Relaxed crystal structures

AgTaF6 (R-3), relaxed in r2SCAN:
{"group": "R-3", "cell": {"a": 7.18, "c": 7.24}, "sites": [["Ag", "3a", 0, 0, 0], ["Ta", "3b", 0, 0, 0.5], ["F", "18f", 0.07, 0.2404, 0.6559]]}

NaBiF6 (Fm-3m), relaxed in r2SCAN:
{"group": "Fm-3m", "cell": {"a": 8.537}, "sites": [["Na", "4a", 0, 0, 0], ["Bi", "4b", 0.5, 0.5, 0.5], ["F", "24e", 0.2658, 0, 0]]}
